Relaxed crystal structures

Cs2MoCl6 (I4/mmm), relaxed in r2SCAN+rVV10:
{"group": "I4/mmm", "cell": {"a": 7.089, "c": 10.511}, "sites": [["Cs", "4d", 0, 0.5, 0.25], ["Mo", "2a", 0, 0, 0], ["Cl", "4e", 0, 0, 0.231], ["Cl", "8h", 0.2369, 0.2369, 0]]}

Cs2MoBr6 (I4/mmm), relaxed in r2SCAN+rVV10:
{"group": "I4/mmm", "cell": {"a": 7.409, "c": 10.997}, "sites": [["Cs", "4d", 0, 0.5, 0.25], ["Mo", "2a", 0, 0, 0], ["Br", "4e", 0, 0, 0.235], ["Br", "8h", 0.2419, 0.2419, 0]]}

Cs3Mo2Br9 (P-3m1), relaxed in r2SCAN+rVV10:
{"group": "P-3m1", "cell": {"a": 7.531, "c": 9.288}, "sites": [["Cs", "1a", 0, 0, 0], ["Cs", "2d", "1/3", "2/3", 0.657], ["Mo", "2d", "1/3", "2/3", 0.1728], ["Br", "3e", 0.5, 0, 0], ["Br", "6i", 0.1719, 0.3438, 0.3236]]}

Cs2MoI6 (Amm2), relaxed in r2SCAN+rVV10:
{"group": "Amm2", "cell": {"a": 13.324, "b": 8.106, "c": 14.145}, "sites": [["Mo", "4c", 0.1289, 0, 0], ["Cs", "2a", 0, 0, 0.6659], ["Cs", "4c", 0.2383, 0, 0.3354], ["Cs", "2b", 0.5, 0, -0.0115], ["I", "2a", 0, 0, 0.1621], ["I", "4d", 0, 0.2446, 0.9175], ["I", "4c", 0.2473, 0, 0.8386], ["I", "8f", 0.2452, 0.2426, 0.0816], ["I", "2b", 0.5, 0, 0.467], ["I", "2b", 0.5, 0, 0.2543], ["I", "2b", 0.5, 0, 0.668]]}

K2Tl3Mo2I11 (C2/m), relaxed in r2SCAN+rVV10:
{"group": "C2/m", "cell": {"a": 15.226, "b": 6.759, "c": 14.966, "beta": 100.81}, "sites": [["Mo", "4f", 0.25, 0.25, 0.5], ["Tl", "2a", 0, 0, 0], ["I", "2b", 0, 0.5, 0], ["K", "4i", 0.2232, 0.5, 0.0973], ["I", "4i", 0.225, 0, 0.1212], ["Tl", "4i", 0.4429, 0, 0.2094], ["I", "4i", 0.4362, 0.5, 0.2069], ["I", "4i", 0.3587, 0, 0.4176], ["I", "4i", 0.1072, 0, 0.4349], ["I", "4i", 0.2932, 0, 0.6524]]}

K2Tl3Mo2I11 (C2/m), relaxed in r2SCAN+U:
{"group": "C2/m", "cell": {"a": 15.764, "b": 6.944, "c": 15.471, "beta": 101.18}, "sites": [["Mo", "4f", 0.25, 0.25, 0.5], ["Tl", "2a", 0, 0, 0], ["I", "2b", 0, 0.5, 0], ["K", "4i", 0.222, 0.5, 0.1002], ["I", "4i", 0.2237, 0, 0.1097], ["Tl", "4i", 0.4316, 0, 0.1995], ["I", "4i", 0.4339, 0.5, 0.201], ["I", "4i", 0.3521, 0, 0.4162], ["I", "4i", 0.1101, 0, 0.438], ["I", "4i", 0.2948, 0, 0.6477]]}

K2MoCl6 (I4/mmm), relaxed in r2SCAN+rVV10:
{"group": "I4/mmm", "cell": {"a": 6.749, "c": 10.177}, "sites": [["K", "4d", 0, 0.5, 0.25], ["Mo", "2a", 0, 0, 0], ["Cl", "4e", 0, 0, 0.2378], ["Cl", "8h", 0.2475, 0.2475, 0]]}

Cs2MoI3Br3 (Amm2), relaxed in r2SCAN+rVV10:
{"group": "Amm2", "cell": {"a": 13.063, "b": 7.887, "c": 13.669}, "sites": [["Mo", "4c", 0.1349, 0, 0], ["Cs", "2a", 0, 0, 0.6655], ["Cs", "4c", 0.2393, 0, 0.3359], ["Cs", "2b", 0.5, 0, 0.9772], ["I", "2a", 0, 0, 0.1645], ["I", "4d", 0, 0.2466, 0.9168], ["Br", "4c", 0.2431, 0, 0.8435], ["Br", "8f", 0.2424, 0.2341, 0.078], ["I", "2b", 0.5, 0, 0.4709], ["I", "2b", 0.5, 0, 0.2506], ["I", "2b", 0.5, 0, 0.6776]]}
